Relaxed surfaces of Al2O3 (Cmcm)

Miller indices refer to the conventional cell with roughly a = 2.7 Å, b = 8.9 Å, c = 6.9 Å. A slab's termination, or an adsorbate's site, needn't be the most stable one. Unless it was free, the lattice is the bulk crystal's, which may come from another functional.

A (041) slab (20 Al and 30 O atoms), relaxed in r2SCAN with the first 27 atoms held:
50
Lattice="2.6482 0 0 1.3241 14.6397 0 0 0 27.9303" pbc="T T F"
O 2.648 11.274 11.177
Al 1.324 0.331 11.292
O 1.324 2.835 11.613
Al 2.648 6 11.857
O 1.324 9.165 12.1
Al 1.324 11.669 12.421
O 2.648 0.725 12.536
O 1.324 6.879 12.825
Al 2.648 2.674 12.911
O 2.648 13.109 12.997
O 2.648 4.623 13.286
Al 2.648 8.319 13.401
O 2.648 10.823 13.721
Al 1.324 13.988 13.965
O 1.324 2.513 14.209
Al 1.324 5.017 14.53
O 1.324 8.713 14.644
O 1.324 0.227 14.934
Al 1.324 10.662 15.019
O 2.648 6.458 15.105
O 1.324 12.611 15.395
Al 2.648 1.668 15.509
O 2.648 4.172 15.83
Al 1.324 7.337 16.074
O 2.648 10.502 16.318
Al 2.648 13.006 16.638
O 1.324 2.062 16.753
O 1.324 9.685 6.937
Al 2.648 9.869 7.902
O 1.324 11.927 8.766
O 1.324 3.265 9.08
O 1.324 9.342 9.571
Al 2.648 12.576 9.632
Al 2.648 3.709 10.017
O 1.324 13.933 10.408
O 1.324 5.399 10.798
Al 2.648 9.483 10.785
O 2.648 7.917 17.053
Al 1.324 3.858 17.219
O 1.324 14.5 17.24
Al 1.324 10.25 17.757
O 1.324 12.161 17.771
Al 1.324 0.823 18.171
O 2.648 3.967 18.359
O 2.648 10.21 18.914
O 2.648 1.487 19.18
Al 2.648 11.849 19.676
Al 1.324 2.987 20.109
O 1.324 12.476 20.453
O 2.648 3.372 21.051
